Relaxed structures: Al0.5625Ga0.4375As0.5625P0.4375/GaAs on GaAs(001)

Each layer is strained to the substrate's lattice, and an alloy is one quasirandom cell.

A superlattice of the two layers (Al12As36Ga36P12), relaxed in r2SCAN:
96
Lattice="7.9917 0 0 0 7.9917 0 0 0 33.412" pbc="T T T"
Ga 7.941 0.004 0.702
Ga 4.041 4.005 0.698
Al 7.944 3.991 0.717
Ga 4.045 7.986 0.691
As 2.004 4.005 2.08
P 5.985 4.003 2.072
As 2.004 7.982 2.06
P 5.986 7.985 2.066
Ga 5.953 1.994 3.382
Al 5.988 5.997 3.412
Ga 2.042 1.987 3.462
Al 2.002 6.005 3.497
P 4.02 1.99 4.781
As 7.97 1.991 4.801
P 4.018 6.004 4.774
P 7.968 6.004 4.774
Ga 4.043 0.001 6.12
Al 4.007 4 6.085
Al 7.982 4.051 6.134
Al 7.942 7.94 6.166
As 2.015 4.015 7.52
As 5.978 4.012 7.523
As 2.012 7.974 7.52
P 5.979 7.973 7.517
Ga 2.001 1.995 8.921
Al 5.991 1.95 8.854
Al 5.944 6.038 8.909
Al 2.053 5.998 8.97
As 4.022 1.991 10.303
As 7.963 1.992 10.303
P 4.022 6.004 10.305
As 7.97 6 10.302
Ga 7.944 0.001 11.729
Ga 4.051 4.045 11.67
Al 7.935 3.997 11.715
Ga 4.041 7.945 11.685
As 2.012 4.015 13.051
P 5.978 4.011 13.072
As 2.012 7.971 13.074
P 5.976 7.977 13.076
Ga 2.059 2.002 14.437
Ga 5.936 1.997 14.374
Al 5.988 5.993 14.429
Al 2.002 5.987 14.502
P 4.013 1.999 15.783
As 7.978 1.999 15.759
P 4.013 5.993 15.781
P 7.974 5.991 15.775
Ga 4.007 3.997 17.11
Ga 7.981 4.033 17.135
Ga 4.006 7.99 17.107
Ga 7.982 7.953 17.133
As 2.004 4.001 18.528
As 5.987 4.001 18.55
As 2.005 7.986 18.528
As 5.988 7.986 18.547
Ga 1.998 1.997 19.942
Ga 5.994 1.997 19.954
Ga 2.007 5.994 19.954
Ga 5.986 5.994 19.965
As 0.003 1.998 21.365
As 3.993 1.998 21.367
As 0.003 5.994 21.366
As 3.994 5.994 21.381
Ga 0.001 0 22.784
Ga 3.995 0.003 22.789
Ga 0.001 3.995 22.784
Ga 3.995 3.993 22.789
As 1.997 0.001 24.201
As 5.995 0.001 24.202
As 1.997 3.995 24.201
As 5.995 3.995 24.202
Ga 1.997 1.998 25.616
Ga 5.995 1.998 25.62
Ga 1.998 5.994 25.614
Ga 5.994 5.994 25.619
As 0.003 1.997 27.032
As 3.993 1.998 27.033
As 0.003 5.994 27.033
As 3.992 5.993 27.032
Ga 0.004 0.001 28.448
Ga 3.991 -0.001 28.449
Ga 0.004 3.995 28.447
Ga 3.991 3.996 28.45
As 1.997 0.002 29.876
As 5.994 0.001 29.854
As 1.996 3.994 29.877
As 5.995 3.995 29.853
Ga 1.998 1.997 31.304
Ga 5.993 1.998 31.268
Ga 1.991 5.995 31.294
Ga 6 5.994 31.263
As 4.013 2 32.701
As 7.974 2.003 32.703
As 4.012 5.993 32.684
As 7.975 5.988 32.707
